Relaxed structures: P63mc AlN(11-20) on I4/mmm CsAuCl3(001)

2 cells of AlN(11-20) on 1 of CsAuCl3(001), with [1-10-1] along [100]; the film is strained by +4.2% and −3.6% in the plane and +0.3% along its normal. The learned potential PET-MAD placed the film on the substrate, for up to three pairs of terminations. DFT then relaxed up to 6 Å on each side of the interface, with the rest of the substrate held and the rest of the film rigid, and the same atoms of each slab alone.

The interface (48 Al, 10 Au, 30 Cl, 10 Cs and 48 N atoms), relaxed in r2SCAN+rVV10:
146
Lattice="7.3266 0 0 0 7.3266 0 0 0 60.48" pbc="T T F"
Cl 0.003 0 7.476
Cs 3.674 7.321 7.691
Au 0.007 0 9.793
Cl 2.008 2 9.937
Cl 5.33 2.002 9.937
Au 3.667 3.661 9.922
Cl 2 5.318 9.932
Cl 5.327 5.323 9.941
Cl 0.006 7.321 12.115
Cs 0.003 3.657 12.583
Cs 3.666 7.323 12.644
Cl 3.663 3.663 12.988
Au 0 0 15.301
Cl 1.664 1.664 15.301
Cl 5.663 1.664 15.301
Au 3.663 3.663 15.301
Cl 1.664 5.663 15.301
Cl 5.663 5.663 15.301
Cl 3.663 3.663 17.613
Cs 3.663 0 17.995
Cs 0 3.663 17.995
Cl 0 0 18.378
Au 0 0 20.69
Cl 2 2 20.69
Cl 5.327 2 20.69
Au 3.663 3.663 20.69
Cl 2 5.327 20.69
Cl 5.327 5.327 20.69
Cl 0 0 23.002
Cs 3.663 0 23.385
Cs 0 3.663 23.385
Cl 3.663 3.663 23.767
Au 0 0 26.079
Cl 1.664 1.664 26.079
Cl 5.663 1.664 26.079
Au 3.663 3.663 26.079
Cl 1.664 5.663 26.079
Cl 5.663 5.663 26.079
Cl 3.663 3.663 28.392
Cs 3.65 0.028 28.716
Cs 7.285 3.673 28.758
Cl 7.24 0.114 29.308
Cl 2.011 5.272 31.167
Cl 5.292 5.261 31.348
Cl 1.932 2.03 31.373
Au 3.638 3.627 31.398
Cl 5.3 1.992 31.528
Au 7.312 7.208 31.624
Cs 3.423 7.29 33.497
Cl 0.171 6.499 33.863
Al 0.205 0.354 35.94
N 1.599 1.538 35.927
N 2.193 4.611 35.95
N 5.821 0.979 35.977
N 5.241 5.206 35.996
Al 1.044 3.234 36.111
Al 3.884 4.056 36.161
Al 4.767 6.903 36.281
Al 2.046 5.711 37.45
N 0.355 6.493 37.442
Al 2.665 1.424 37.453
Al 5.734 2.048 37.467
N 4.025 2.806 37.515
N 7.128 3.386 37.491
Al 6.369 5.076 37.467
N 3.433 7.055 37.531
Al 0.239 0.212 39.036
N 5.859 0.992 39.063
N 1.625 1.563 39.053
Al 0.854 3.268 39.072
Al 3.903 3.88 39.078
N 2.194 4.662 39.054
N 5.297 5.23 39.06
Al 4.509 6.935 39.103
Al 2.67 1.442 40.615
Al 5.739 2.042 40.618
N 4.03 2.817 40.624
N 7.116 3.4 40.62
Al 6.344 5.107 40.619
Al 2.068 5.708 40.616
N 0.367 6.488 40.609
N 3.444 7.062 40.633
Al 0.244 0.213 42.178
N 5.865 0.986 42.178
N 1.618 1.571 42.178
Al 0.844 3.275 42.178
Al 3.908 3.876 42.178
N 2.202 4.649 42.178
N 5.281 5.234 42.178
Al 4.508 6.939 42.178
Al 2.676 1.444 43.734
Al 5.739 2.044 43.734
N 4.034 2.818 43.734
N 7.113 3.403 43.734
Al 6.339 5.107 43.734
Al 2.076 5.708 43.734
N 0.37 6.481 43.734
N 3.45 7.066 43.734
Al 0.244 0.213 45.29
N 5.865 0.986 45.29
N 1.618 1.571 45.29
Al 0.844 3.275 45.29
Al 3.908 3.876 45.29
N 2.202 4.649 45.29
N 5.281 5.234 45.29
Al 4.508 6.939 45.29
Al 2.676 1.444 46.846
Al 5.739 2.044 46.846
N 4.034 2.818 46.846
N 7.113 3.403 46.846
Al 6.339 5.107 46.846
Al 2.076 5.708 46.846
N 0.37 6.481 46.846
N 3.45 7.066 46.846
Al 0.242 0.215 48.397
N 5.863 0.984 48.399
N 1.615 1.568 48.398
Al 0.846 3.274 48.397
Al 3.905 3.878 48.397
N 2.199 4.647 48.399
N 5.278 5.232 48.398
Al 4.509 6.937 48.397
Al 2.678 1.439 49.936
Al 5.733 2.048 49.936
Al 6.341 5.102 49.936
Al 2.07 5.711 49.936
N 4.027 2.824 49.954
N 7.118 3.397 49.954
N 0.363 6.487 49.954
N 3.455 7.06 49.954
Al 0.222 0.211 51.548
N 5.854 0.976 51.515
N 1.604 1.56 51.513
Al 0.841 3.255 51.549
Al 3.885 3.874 51.548
N 2.19 4.639 51.515
N 5.268 5.224 51.513
Al 4.504 6.919 51.549
Al 2.858 1.407 52.87
Al 5.699 2.229 52.873
Al 6.521 5.071 52.87
Al 2.036 5.892 52.873
N 4 2.772 53.034
N 7.062 3.372 53.033
N 0.337 6.435 53.034
N 3.398 7.035 53.033

The strained slab of P63mc AlN(11-20) alone (48 Al and 48 N atoms), relaxed in r2SCAN+rVV10:
96
Lattice="7.3266 0 0 0 7.3266 0 0 0 30.24" pbc="T T F"
N 5.833 0.939 6.575
N 1.573 1.536 6.575
N 2.169 4.602 6.575
N 5.236 5.199 6.575
Al 0.205 0.39 6.74
Al 1.024 3.234 6.74
Al 3.868 4.054 6.74
Al 4.687 6.898 6.74
Al 2.671 1.417 8.068
Al 5.714 2.037 8.068
N 4.019 2.804 8.107
N 7.101 3.384 8.107
Al 6.334 5.08 8.068
Al 2.051 5.7 8.068
N 0.355 6.467 8.107
N 3.438 7.048 8.107
Al 0.235 0.209 9.682
N 5.856 0.989 9.668
N 1.623 1.558 9.668
Al 0.843 3.264 9.682
Al 3.899 3.872 9.682
N 2.192 4.652 9.668
N 5.286 5.221 9.668
Al 4.506 6.928 9.682
Al 2.672 1.436 11.226
Al 5.733 2.037 11.226
N 4.028 2.812 11.23
N 7.109 3.393 11.23
Al 6.335 5.099 11.226
Al 2.07 5.7 11.226
N 0.364 6.475 11.23
N 3.446 7.056 11.23
Al 0.241 0.206 12.786
N 5.862 0.98 12.786
N 1.615 1.564 12.786
Al 0.841 3.269 12.786
Al 3.904 3.869 12.786
N 2.199 4.643 12.786
N 5.278 5.228 12.786
Al 4.504 6.932 12.786
Al 2.672 1.437 14.342
Al 5.736 2.038 14.342
N 4.03 2.811 14.342
N 7.11 3.396 14.342
Al 6.336 5.1 14.342
Al 2.073 5.701 14.342
N 0.367 6.474 14.342
N 3.446 7.059 14.342
Al 0.241 0.206 15.898
N 5.862 0.98 15.898
N 1.615 1.564 15.898
Al 0.841 3.269 15.898
Al 3.904 3.869 15.898
N 2.199 4.643 15.898
N 5.278 5.228 15.898
Al 4.504 6.932 15.898
Al 2.672 1.437 17.454
Al 5.736 2.038 17.454
N 4.03 2.811 17.454
N 7.11 3.396 17.454
Al 6.336 5.1 17.454
Al 2.073 5.701 17.454
N 0.367 6.474 17.454
N 3.446 7.059 17.454
Al 0.239 0.208 19.005
N 5.859 0.977 19.006
N 1.612 1.562 19.006
Al 0.843 3.268 19.005
Al 3.902 3.871 19.005
N 2.196 4.641 19.006
N 5.275 5.225 19.006
Al 4.506 6.931 19.005
Al 2.675 1.433 20.544
Al 5.73 2.041 20.544
Al 6.338 5.096 20.544
Al 2.067 5.704 20.544
N 4.023 2.817 20.562
N 7.115 3.39 20.562
N 0.36 6.481 20.562
N 3.452 7.053 20.562
N 5.85 0.969 22.123
N 1.601 1.554 22.121
N 2.187 4.632 22.123
N 5.264 5.217 22.121
Al 0.218 0.204 22.156
Al 0.838 3.249 22.157
Al 3.882 3.867 22.156
Al 4.501 6.912 22.157
Al 2.854 1.401 23.478
Al 5.696 2.222 23.481
Al 6.518 5.064 23.478
Al 2.033 5.886 23.481
N 3.997 2.765 23.642
N 7.058 3.365 23.641
N 0.334 6.428 23.642
N 3.395 7.028 23.641
